Relaxed structures from a DFT study of AlEt3 adsorbed on AlN(0001), with NH2 on three in four of the top Al atoms and NH3 on the rest

They can include metastable forms and reference structures, such as a clean host or a free molecule. Learned potentials proposed many of the starting structures, and made any amorphous part.

A slab (Al49C6H51N60), relaxed in r2SCAN+rVV10 with the first 57 atoms held:
166
Lattice="10.7517 0 0 -5.3759 9.3113 0 0 0 33" pbc="T T F"
H 1.787 0.009 5
H -0.886 1.552 5
H 1.786 3.095 5
H 7.163 3.113 5
H 4.49 4.656 5
H 1.787 6.216 5
H 7.163 6.199 5
H -0.885 7.759 5
H 1.787 9.303 5
N 7.169 0.002 6.022
N 4.48 1.552 6.023
N 9.854 1.552 6.022
N 1.793 3.106 6.022
N 7.169 3.103 6.022
N -0.896 4.656 6.023
N 4.478 4.656 6.022
N -3.583 6.209 6.023
N 1.793 6.206 6.022
N -0.897 7.76 6.023
N 4.48 7.759 6.023
N -3.583 9.31 6.023
Al 3.621 0.063 6.587
Al 0.896 1.552 6.617
Al 6.199 1.552 6.587
Al 3.62 3.041 6.587
Al -1.755 3.167 6.587
Al 0.823 4.656 6.587
Al 6.272 4.656 6.617
Al -1.755 6.144 6.587
Al 3.62 6.271 6.587
Al 0.896 7.76 6.617
Al 6.199 7.759 6.587
Al 3.621 9.248 6.587
N 3.584 0 8.482
N 8.96 0 8.482
N 0.896 1.552 8.482
N 6.272 1.552 8.482
N -1.792 3.104 8.482
N 3.584 3.104 8.482
N 0.896 4.656 8.482
N 6.272 4.656 8.482
N -1.792 6.207 8.482
N 3.584 6.207 8.482
N -4.48 7.759 8.482
N 0.896 7.759 8.482
Al 1.792 0 9.07
Al 7.168 0 9.07
Al -0.896 1.552 9.07
Al 4.48 1.552 9.07
Al 1.792 3.104 9.07
Al 7.168 3.104 9.07
Al -0.896 4.656 9.07
Al 4.48 4.656 9.07
Al -3.584 6.207 9.07
Al 1.792 6.207 9.07
Al -0.896 7.759 9.07
Al 4.48 7.759 9.07
N 1.794 0.008 10.949
N 1.786 3.102 10.948
N 7.169 3.107 10.95
N 4.484 4.652 10.947
N 7.166 6.202 10.949
N -0.892 7.758 10.947
N -0.892 1.549 10.951
N 4.478 1.552 10.961
N -0.897 4.656 10.959
N 1.792 6.214 10.951
N 4.479 7.76 10.953
N 1.787 9.307 10.952
Al 8.955 0.003 11.566
Al 0.895 1.554 11.583
Al 6.278 1.555 11.564
Al 3.574 3.109 11.564
Al 8.96 3.096 11.567
Al 0.902 4.659 11.562
Al 6.27 4.652 11.582
Al -1.794 6.214 11.56
Al 3.587 6.201 11.56
Al -4.474 7.763 11.55
Al 0.892 7.76 11.582
Al -1.791 9.302 11.565
N 6.277 1.562 13.444
N 3.563 3.104 13.445
N 0.9 4.671 13.441
N -1.794 6.217 13.447
N 3.598 6.197 13.438
N -4.472 7.769 13.42
N 3.573 9.308 13.448
N 0.896 1.553 13.462
N -1.784 3.097 13.451
N 6.269 4.652 13.459
N 0.883 7.759 13.465
N -1.782 9.29 13.454
Al 4.479 1.555 13.965
Al -0.895 4.66 13.968
Al 4.488 7.758 13.974
Al 1.792 0.001 14.064
Al 7.158 0.004 14.079
Al 9.857 1.538 14.095
Al 1.768 3.111 14.086
Al 7.176 3.111 14.089
Al 4.481 4.641 14.085
Al 1.811 6.222 14.063
Al 7.155 6.215 14.057
Al -0.894 7.739 14.091
N 6.984 0.047 15.915
N 1.873 0.1 15.917
N 9.867 1.387 15.934
N 4.41 1.607 15.889
N 1.565 3.198 15.921
N 7.284 3.201 15.929
N 4.516 4.484 15.929
N -0.953 4.703 15.902
N 7.019 6.224 15.892
N 1.927 6.372 15.88
N 4.587 7.754 15.9
N -0.888 7.855 16.05
H -1.658 8.528 16.146
H -0.034 8.453 16.099
H 1.064 0.627 16.241
H 3.508 1.205 16.197
H 4.495 2.596 16.176
H -1.859 4.302 16.189
H 7.064 5.266 16.229
H 5.414 7.173 16.164
H 4.715 8.721 16.222
H 5.164 1.075 16.32
H -0.181 4.125 16.257
H -0.882 5.646 16.281
H 3.719 7.37 16.278
H 7.095 0.919 16.41
H 9.042 1.067 16.419
H 7.937 2.622 16.435
H 1.746 4.093 16.357
H 3.662 4.288 16.432
H 2.588 5.809 16.393
H -0.385 2.058 16.501
H 6.45 3.345 16.483
H 5.083 5.109 16.486
H 1.156 6.566 16.503
H -3.063 6.719 16.469
H -3.552 8.554 16.456
H 1.968 8.596 16.472
H 1.868 2.469 16.552
H 7.844 4.809 18.076
Al -0.872 7.587 18.144
H 2.893 1.116 18.198
H 2.494 7.419 18.214
H 5.493 0.723 18.348
H 0.782 5.463 18.267
H -3.516 7.267 18.461
C 0.624 6.415 18.79
C 4.737 0.124 18.875
C -2.585 6.838 18.855
C -2.741 5.322 19.026
C 3.471 0.96 19.113
C 1.975 7.072 19.112
H 3.68 1.947 19.542
H -1.844 4.877 19.466
H 2.664 6.399 19.634
H 7.17 5.053 19.675
H 0.179 6.101 19.748
H 1.843 7.95 19.748
H 2.795 0.451 19.805
H -2.515 7.278 19.864
H -0.173 9.253 19.855

A slab (Al49C6H51N60), relaxed in r2SCAN+rVV10 with the first 57 atoms held:
166
Lattice="10.7517 0 0 -5.3759 9.3113 0 0 0 33" pbc="T T F"
H 1.787 0.009 5
H -0.886 1.552 5
H 1.786 3.095 5
H 7.163 3.113 5
H 4.49 4.656 5
H 1.787 6.216 5
H 7.163 6.199 5
H -0.885 7.759 5
H 1.787 9.303 5
N 7.169 0.002 6.022
N 4.48 1.552 6.023
N 9.854 1.552 6.022
N 1.793 3.106 6.022
N 7.169 3.103 6.022
N -0.896 4.656 6.023
N 4.478 4.656 6.022
N -3.583 6.209 6.023
N 1.793 6.206 6.022
N -0.897 7.76 6.023
N 4.48 7.759 6.023
N -3.583 9.31 6.023
Al 3.621 0.063 6.587
Al 0.896 1.552 6.617
Al 6.199 1.552 6.587
Al 3.62 3.041 6.587
Al -1.755 3.167 6.587
Al 0.823 4.656 6.587
Al 6.272 4.656 6.617
Al -1.755 6.144 6.587
Al 3.62 6.271 6.587
Al 0.896 7.76 6.617
Al 6.199 7.759 6.587
Al 3.621 9.248 6.587
N 3.584 0 8.482
N 8.96 0 8.482
N 0.896 1.552 8.482
N 6.272 1.552 8.482
N -1.792 3.104 8.482
N 3.584 3.104 8.482
N 0.896 4.656 8.482
N 6.272 4.656 8.482
N -1.792 6.207 8.482
N 3.584 6.207 8.482
N -4.48 7.759 8.482
N 0.896 7.759 8.482
Al 1.792 0 9.07
Al 7.168 0 9.07
Al -0.896 1.552 9.07
Al 4.48 1.552 9.07
Al 1.792 3.104 9.07
Al 7.168 3.104 9.07
Al -0.896 4.656 9.07
Al 4.48 4.656 9.07
Al -3.584 6.207 9.07
Al 1.792 6.207 9.07
Al -0.896 7.759 9.07
Al 4.48 7.759 9.07
N 1.79 0.005 10.948
N 1.79 3.1 10.95
N 7.165 3.107 10.95
N 1.792 6.211 10.949
N 7.163 6.202 10.946
N -0.89 7.758 10.945
N 7.163 -0.001 10.954
N -0.891 1.555 10.95
N 4.483 1.551 10.959
N -0.896 4.653 10.96
N 4.485 4.654 10.956
N 4.48 7.76 10.952
Al 8.959 0.005 11.555
Al 0.897 1.553 11.585
Al 6.277 1.557 11.573
Al 3.579 3.103 11.565
Al 8.952 3.097 11.565
Al 0.905 4.656 11.564
Al 6.275 4.653 11.584
Al -1.798 6.214 11.553
Al 3.583 6.206 11.563
Al -4.474 7.759 11.558
Al 0.896 7.757 11.58
Al -1.793 9.304 11.559
N 8.963 0.006 13.428
N 3.576 3.096 13.448
N 0.902 4.661 13.446
N -1.803 6.214 13.427
N 3.59 6.209 13.446
N -4.473 7.757 13.434
N -1.791 9.299 13.436
N 0.896 1.554 13.465
N 6.279 1.566 13.465
N 8.945 3.099 13.453
N 6.279 4.648 13.467
N 0.897 7.754 13.458
Al 4.474 1.543 13.991
Al -0.902 4.659 13.953
Al 4.485 7.768 13.981
Al 9.854 1.547 14.084
Al 1.783 3.106 14.092
Al 7.177 3.113 14.11
Al 4.479 4.649 14.054
Al 1.801 6.212 14.089
Al 7.165 6.205 14.074
Al -0.893 7.749 14.068
Al -3.583 9.31 14.068
Al 1.8 9.308 14.061
N 1.867 0.045 15.926
N 4.418 1.373 15.927
N 9.896 1.472 15.93
N 1.678 3.123 15.934
N 4.504 4.482 15.878
N -0.898 4.71 15.864
N 7.078 6.203 15.925
N 1.928 6.279 15.931
N -0.86 7.601 15.922
N 4.54 7.835 15.917
N 1.713 9.272 15.901
N 7.03 3.02 16.06
H 6.08 3.452 16.102
H -0.845 5.715 16.14
H 5.226 0.797 16.215
H 3.526 0.878 16.164
H 6.839 2.019 16.162
H -0.084 4.198 16.215
H 5.382 7.335 16.241
H 1.79 8.297 16.196
H 4.582 8.836 16.192
H 1.06 0.514 16.326
H -0.109 2.074 16.272
H 3.698 4.04 16.299
H -1.718 4.309 16.317
H 3.693 7.416 16.307
H -0.046 8.044 16.335
H 4.457 2.256 16.429
H 6.815 5.335 16.37
H 2.652 5.716 16.357
H -2.857 6.508 16.438
H -1.638 8.014 16.423
H -3.527 8.437 16.355
H 7.76 0.436 16.488
H 9.084 1.74 16.47
H 1.942 2.334 16.509
H 1.823 3.972 16.461
H 4.872 5.149 16.539
H 1.134 6.315 16.555
Al 7.332 3.231 18.139
H -0.068 3.344 18.081
H 5.943 0.138 18.183
H -1.773 5.354 18.236
H 8.38 0.794 18.47
H 4.738 3.459 18.472
H 5.458 5.051 18.472
C -1.898 4.388 18.741
C 5.62 4.019 18.817
C 7.575 1.402 18.907
C -0.533 3.733 18.992
C 6.326 0.536 19.126
H 0.191 4.414 19.453
H 5.515 1.11 19.582
H -0.632 2.874 19.661
H -2.304 4.674 19.723
H 1.137 8.986 19.777
H 7.98 1.664 19.898
C 5.62 4.033 20.356
H 6.403 4.687 20.747
H 5.804 3.039 20.771
H 4.673 4.385 20.776

A slab (Al49C6H51N60), relaxed in r2SCAN+rVV10 with the first 57 atoms held:
166
Lattice="10.7517 0 0 -5.3759 9.3113 0 0 0 33" pbc="T T F"
H 1.787 0.009 5
H -0.886 1.552 5
H 1.786 3.095 5
H 7.163 3.113 5
H 4.49 4.656 5
H 1.787 6.216 5
H 7.163 6.199 5
H -0.885 7.759 5
H 1.787 9.303 5
N 7.169 0.002 6.022
N 4.48 1.552 6.023
N 9.854 1.552 6.022
N 1.793 3.106 6.022
N 7.169 3.103 6.022
N -0.896 4.656 6.023
N 4.478 4.656 6.022
N -3.583 6.209 6.023
N 1.793 6.206 6.022
N -0.897 7.76 6.023
N 4.48 7.759 6.023
N -3.583 9.31 6.023
Al 3.621 0.063 6.587
Al 0.896 1.552 6.617
Al 6.199 1.552 6.587
Al 3.62 3.041 6.587
Al -1.755 3.167 6.587
Al 0.823 4.656 6.587
Al 6.272 4.656 6.617
Al -1.755 6.144 6.587
Al 3.62 6.271 6.587
Al 0.896 7.76 6.617
Al 6.199 7.759 6.587
Al 3.621 9.248 6.587
N 3.584 0 8.482
N 8.96 0 8.482
N 0.896 1.552 8.482
N 6.272 1.552 8.482
N -1.792 3.104 8.482
N 3.584 3.104 8.482
N 0.896 4.656 8.482
N 6.272 4.656 8.482
N -1.792 6.207 8.482
N 3.584 6.207 8.482
N -4.48 7.759 8.482
N 0.896 7.759 8.482
Al 1.792 0 9.07
Al 7.168 0 9.07
Al -0.896 1.552 9.07
Al 4.48 1.552 9.07
Al 1.792 3.104 9.07
Al 7.168 3.104 9.07
Al -0.896 4.656 9.07
Al 4.48 4.656 9.07
Al -3.584 6.207 9.07
Al 1.792 6.207 9.07
Al -0.896 7.759 9.07
Al 4.48 7.759 9.07
N 4.485 4.655 10.945
N 1.791 6.212 10.944
N 1.79 9.309 10.947
N 1.789 0.003 10.951
N 4.481 1.55 10.959
N -0.891 1.551 10.953
N 1.79 3.097 10.95
N 7.166 3.107 10.95
N -0.897 4.656 10.954
N 7.162 6.206 10.951
N -0.894 7.761 10.953
N 4.482 7.76 10.96
Al 8.954 0.004 11.566
Al 0.897 1.548 11.585
Al 6.279 1.551 11.565
Al 3.584 3.11 11.56
Al 8.957 3.1 11.562
Al 0.902 4.657 11.552
Al 6.27 4.655 11.582
Al -1.799 6.211 11.557
Al 3.583 6.201 11.557
Al -4.474 7.762 11.574
Al 0.899 7.761 11.576
Al -1.8 9.309 11.565
N 8.949 0.002 13.447
N 6.276 1.552 13.449
N 3.587 3.111 13.438
N 8.959 3.102 13.445
N 0.902 4.658 13.427
N -1.799 6.208 13.435
N 3.581 6.2 13.433
N 3.573 0.001 13.454
N 0.899 1.544 13.47
N 6.269 4.654 13.458
N -4.47 7.768 13.465
N 0.899 7.761 13.45
Al 4.479 1.555 13.971
Al -0.893 4.657 13.966
Al 4.476 7.756 13.972
Al 1.803 0.01 14.113
Al 7.155 0.001 14.094
Al 9.854 1.55 14.075
Al 1.791 3.103 14.056
Al 7.164 3.108 14.08
Al 4.481 4.666 14.086
Al -3.577 6.197 14.088
Al 1.792 6.211 14.061
Al -0.894 7.752 14.057
N 7.076 0.051 15.926
N 9.858 1.407 15.913
N 4.455 1.606 15.914
N 1.69 3.133 15.893
N 7.035 3.099 15.939
N -0.794 4.697 15.903
N 4.497 4.764 15.915
N -3.587 6.258 15.928
N 1.861 6.308 15.918
N -0.85 7.655 15.891
N 4.349 7.724 15.899
N -3.699 9.232 16.047
H 0.712 0.302 16.112
H 3.443 7.25 16.129
H -3.816 8.2 16.108
H 3.625 2.098 16.243
H 5.301 2.125 16.214
H 0.076 4.195 16.171
H -0.742 5.698 16.175
H 4.46 0.681 16.337
H 8.973 1.092 16.298
H 7.032 4.04 16.318
H 1.04 6.76 16.304
H 5.1 7.199 16.339
H -0.086 8.221 16.254
H 4.354 8.668 16.287
H 1.534 2.298 16.443
H 7.763 2.595 16.431
H 2.425 3.643 16.367
H -1.596 4.266 16.351
H 1.906 5.421 16.403
H 6.385 5.8 16.386
H -1.657 7.898 16.45
H 6.865 0.871 16.471
H -0.48 2.076 16.547
H 5.008 4.128 16.507
H 3.829 5.268 16.475
H 1.956 8.61 16.548
H -2.803 6.303 16.56
Al 1.964 0.074 18.083
H 3.424 3.237 18.053
H -1.423 6.538 18.184
H 3.989 9.295 18.202
H -0.748 8.974 18.339
H 5.685 7.336 18.382
H 0.989 2.554 18.469
C 1.822 1.934 18.825
C -1.689 8.63 18.79
C 5.842 8.309 18.872
C 3.077 2.801 18.995
C -1.594 7.126 19.09
C 4.49 8.991 19.125
H 3.914 2.216 19.387
H -2.514 6.752 19.546
H 9.993 0.595 19.71
H 2.926 3.642 19.68
H 3.783 8.357 19.673
H 1.499 1.637 19.837
H -0.773 6.88 19.772
H -1.707 9.151 19.762
H -4.499 8.028 19.855

A slab (Al49C6H51N60), relaxed in r2SCAN+rVV10 with the first 57 atoms held:
166
Lattice="10.7517 0 0 -5.3759 9.3113 0 0 0 33" pbc="T T F"
H 1.787 0.009 5
H -0.886 1.552 5
H 1.786 3.095 5
H 7.163 3.113 5
H 4.49 4.656 5
H 1.787 6.216 5
H 7.163 6.199 5
H -0.885 7.759 5
H 1.787 9.303 5
N 7.169 0.002 6.022
N 4.48 1.552 6.023
N 9.854 1.552 6.022
N 1.793 3.106 6.022
N 7.169 3.103 6.022
N -0.896 4.656 6.023
N 4.478 4.656 6.022
N -3.583 6.209 6.023
N 1.793 6.206 6.022
N -0.897 7.76 6.023
N 4.48 7.759 6.023
N -3.583 9.31 6.023
Al 3.621 0.063 6.587
Al 0.896 1.552 6.617
Al 6.199 1.552 6.587
Al 3.62 3.041 6.587
Al -1.755 3.167 6.587
Al 0.823 4.656 6.587
Al 6.272 4.656 6.617
Al -1.755 6.144 6.587
Al 3.62 6.271 6.587
Al 0.896 7.76 6.617
Al 6.199 7.759 6.587
Al 3.621 9.248 6.587
N 3.584 0 8.482
N 8.96 0 8.482
N 0.896 1.552 8.482
N 6.272 1.552 8.482
N -1.792 3.104 8.482
N 3.584 3.104 8.482
N 0.896 4.656 8.482
N 6.272 4.656 8.482
N -1.792 6.207 8.482
N 3.584 6.207 8.482
N -4.48 7.759 8.482
N 0.896 7.759 8.482
Al 1.792 0 9.07
Al 7.168 0 9.07
Al -0.896 1.552 9.07
Al 4.48 1.552 9.07
Al 1.792 3.104 9.07
Al 7.168 3.104 9.07
Al -0.896 4.656 9.07
Al 4.48 4.656 9.07
Al -3.584 6.207 9.07
Al 1.792 6.207 9.07
Al -0.896 7.759 9.07
Al 4.48 7.759 9.07
N 1.79 0.005 10.947
N 7.169 3.11 10.947
N 4.483 4.652 10.948
N -0.89 7.76 10.949
N 1.788 9.307 10.948
N -0.89 1.55 10.953
N 4.479 1.551 10.961
N 1.785 3.102 10.95
N -0.895 4.657 10.954
N 1.792 6.212 10.951
N 7.162 6.207 10.951
N 4.481 7.757 10.959
Al 8.953 0.001 11.559
Al 0.9 1.551 11.584
Al 6.281 1.555 11.559
Al 3.575 3.11 11.561
Al 8.96 3.101 11.562
Al 0.901 4.66 11.567
Al 6.27 4.654 11.58
Al -1.796 6.212 11.555
Al 3.584 6.198 11.567
Al -4.473 7.767 11.566
Al 0.897 7.759 11.585
Al -1.797 9.302 11.559
N 6.279 1.562 13.437
N -1.785 3.1 13.441
N 3.564 3.103 13.441
N -1.8 6.213 13.428
N 3.594 6.192 13.45
N -1.801 9.299 13.445
N 3.571 9.306 13.437
N 0.906 1.546 13.468
N 0.899 4.668 13.451
N 6.27 4.654 13.455
N -4.469 7.782 13.454
N 0.897 7.758 13.465
Al 4.477 1.549 13.942
Al -0.9 4.662 13.98
Al 4.477 7.76 13.973
Al 1.808 0.013 14.095
Al 7.16 0.006 14.084
Al 9.852 1.54 14.06
Al 1.773 3.111 14.085
Al 7.177 3.111 14.088
Al 4.487 4.632 14.085
Al 1.804 6.216 14.088
Al 7.165 6.208 14.056
Al -0.895 7.747 14.077
N 7.031 0.04 15.925
N 9.913 1.381 15.883
N 4.529 1.493 15.85
N 1.595 3.13 15.921
N 7.32 3.186 15.925
N 4.515 4.415 15.919
N -0.949 4.745 15.91
N 7.012 6.206 15.897
N 1.922 6.323 15.932
N -0.848 7.631 15.924
N 4.466 7.678 15.907
H 0.758 0.411 16.097
H 5.347 0.917 16.112
N -3.675 9.275 16.055
H 4.665 2.455 16.19
H -1.857 4.372 16.22
H 6.983 5.238 16.213
H -0.863 5.747 16.181
H 5.267 7.089 16.2
H 3.566 7.258 16.19
H -3.877 8.276 16.16
H 3.712 1.101 16.313
H -0.193 4.181 16.303
H -0.074 8.18 16.288
H 4.549 8.604 16.324
H 9.143 1.049 16.441
H -0.298 2.048 16.416
H 8.026 2.626 16.381
H 1.757 3.991 16.422
H 3.665 4.103 16.369
H 2.522 5.679 16.427
H 7.257 0.869 16.453
H 1.879 2.371 16.526
H 6.507 3.266 16.519
H 5.011 5.029 16.549
H 1.094 6.494 16.486
H -3.034 6.623 16.49
H -1.651 7.924 16.467
H 1.92 8.528 16.451
Al 1.96 0.156 18.142
H 5.26 0.285 18.127
H 3.558 2.323 18.149
H 5.954 6.437 18.222
H -2.308 7.046 18.411
H 10.126 0.221 18.515
H -0.028 1.861 18.459
C 3.439 1.389 18.713
C 0.217 0.857 18.828
C -3.096 7.64 18.895
C 4.812 0.763 19.003
C 6.425 6.758 19.154
H 5.542 1.488 19.38
H 3.025 1.731 19.674
H 6.664 5.85 19.717
H 5.663 7.296 19.723
H -0.651 9.29 19.758
H -2.649 7.887 19.871
C 0.248 0.91 20.366
H 0.975 1.644 20.722
H 10.034 1.185 20.802
H -4.843 9.262 20.805
